Relaxed structures: Ta(110) on Sr2TiO4(001) (K2NiF4 structure)

The metal film is strained to fit the substrate, and the learned potential PET-MAD placed it. DFT then relaxed the substrate's upper half and the film's two nearest planes, with the rest of the film rigid.

The substrate's slab alone (40 O, 20 Sr and 10 Ti atoms), relaxed in r2SCAN+rVV10:
70
Lattice="3.875 3.875 0 -7.7499 11.6249 0 0 0 31.0502" pbc="T T F"
O 0.001 0.003 5.5
O 0.001 3.878 5.5
O -3.874 7.753 5.5
O 0.001 7.753 5.5
O -3.874 11.628 5.5
Sr 1.934 1.934 5.659
Sr -1.941 5.809 5.659
Sr 1.934 5.809 5.659
Sr -5.816 9.684 5.659
Sr -1.941 9.684 5.659
Ti -0.001 3.873 7.447
Ti 3.874 3.873 7.447
Ti -3.876 7.748 7.447
Ti -0.001 7.748 7.447
Ti -3.876 11.623 7.447
O -0.004 1.936 7.457
O -1.939 3.872 7.456
O 1.936 3.872 7.456
O -0.004 5.811 7.457
O -1.939 7.747 7.456
O -3.879 9.686 7.457
O -0.004 9.686 7.457
O -5.814 11.622 7.456
O -1.939 11.622 7.456
O -3.879 13.561 7.457
Sr 1.938 1.937 9.307
Sr -1.937 5.812 9.307
Sr 1.938 5.812 9.307
Sr -5.812 9.687 9.307
Sr -1.937 9.687 9.307
O 0 0 9.466
O 0 3.875 9.466
O -3.875 7.75 9.466
O 0 7.75 9.466
O -3.875 11.625 9.466
O 1.937 1.938 11.768
O -1.938 5.813 11.768
O 1.937 5.813 11.768
O -5.813 9.688 11.768
O -1.938 9.688 11.768
Sr 0 0 11.917
Sr 0 3.875 11.917
Sr -3.875 7.75 11.917
Sr 0 7.75 11.917
Sr -3.875 11.625 11.917
O 0 1.938 13.767
Ti 1.938 1.937 13.778
O -1.938 3.875 13.767
O 1.937 3.875 13.767
O -3.875 5.813 13.767
Ti -1.937 5.812 13.778
O 0 5.812 13.767
Ti 1.938 5.812 13.778
O -1.938 7.75 13.767
Ti -5.812 9.687 13.778
O -3.875 9.688 13.767
Ti -1.937 9.687 13.778
O -5.813 11.625 13.767
O -1.938 11.625 13.767
O -3.875 13.562 13.767
Sr 0 -0.001 15.554
Sr 0 3.874 15.554
Sr -3.875 7.749 15.554
Sr 0 7.749 15.554
Sr -3.875 11.624 15.554
O 1.937 1.939 15.723
O -1.938 5.814 15.723
O 1.937 5.814 15.723
O -5.813 9.689 15.723
O -1.938 9.689 15.723

The strained film alone (40 Ta atoms), relaxed in r2SCAN+rVV10:
40
Lattice="3.875 3.875 0 -7.7499 11.6249 0 0 0 31.0502" pbc="T T F"
Ta 0.698 2.141 18.084
Ta -1.627 3.691 18.084
Ta 1.473 4.853 18.084
Ta -0.852 6.403 18.084
Ta -3.177 7.953 18.084
Ta -0.077 9.116 18.084
Ta -5.502 9.503 18.084
Ta -2.402 10.666 18.084
Ta -4.727 12.216 18.084
Ta -3.952 14.928 18.084
Ta -0.853 1.558 20.35
Ta 2.247 2.72 20.35
Ta -0.078 4.27 20.35
Ta -2.403 5.82 20.35
Ta 0.697 6.983 20.35
Ta -4.728 7.37 20.35
Ta -1.628 8.533 20.35
Ta -3.953 10.083 20.35
Ta -6.278 11.633 20.35
Ta -3.178 12.795 20.35
Ta 0.697 2.136 22.672
Ta -1.628 3.686 22.672
Ta 1.472 4.848 22.672
Ta -0.853 6.398 22.672
Ta -3.178 7.948 22.672
Ta -0.078 9.111 22.672
Ta -5.503 9.498 22.672
Ta -2.403 10.661 22.672
Ta -4.728 12.211 22.672
Ta -3.953 14.923 22.672
Ta -0.853 1.554 25.002
Ta 2.247 2.717 25.002
Ta -0.078 4.267 25.002
Ta -2.403 5.817 25.002
Ta 0.697 6.979 25.002
Ta -4.728 7.367 25.002
Ta -1.628 8.529 25.002
Ta -3.953 10.079 25.002
Ta -6.278 11.629 25.002
Ta -3.178 12.792 25.002
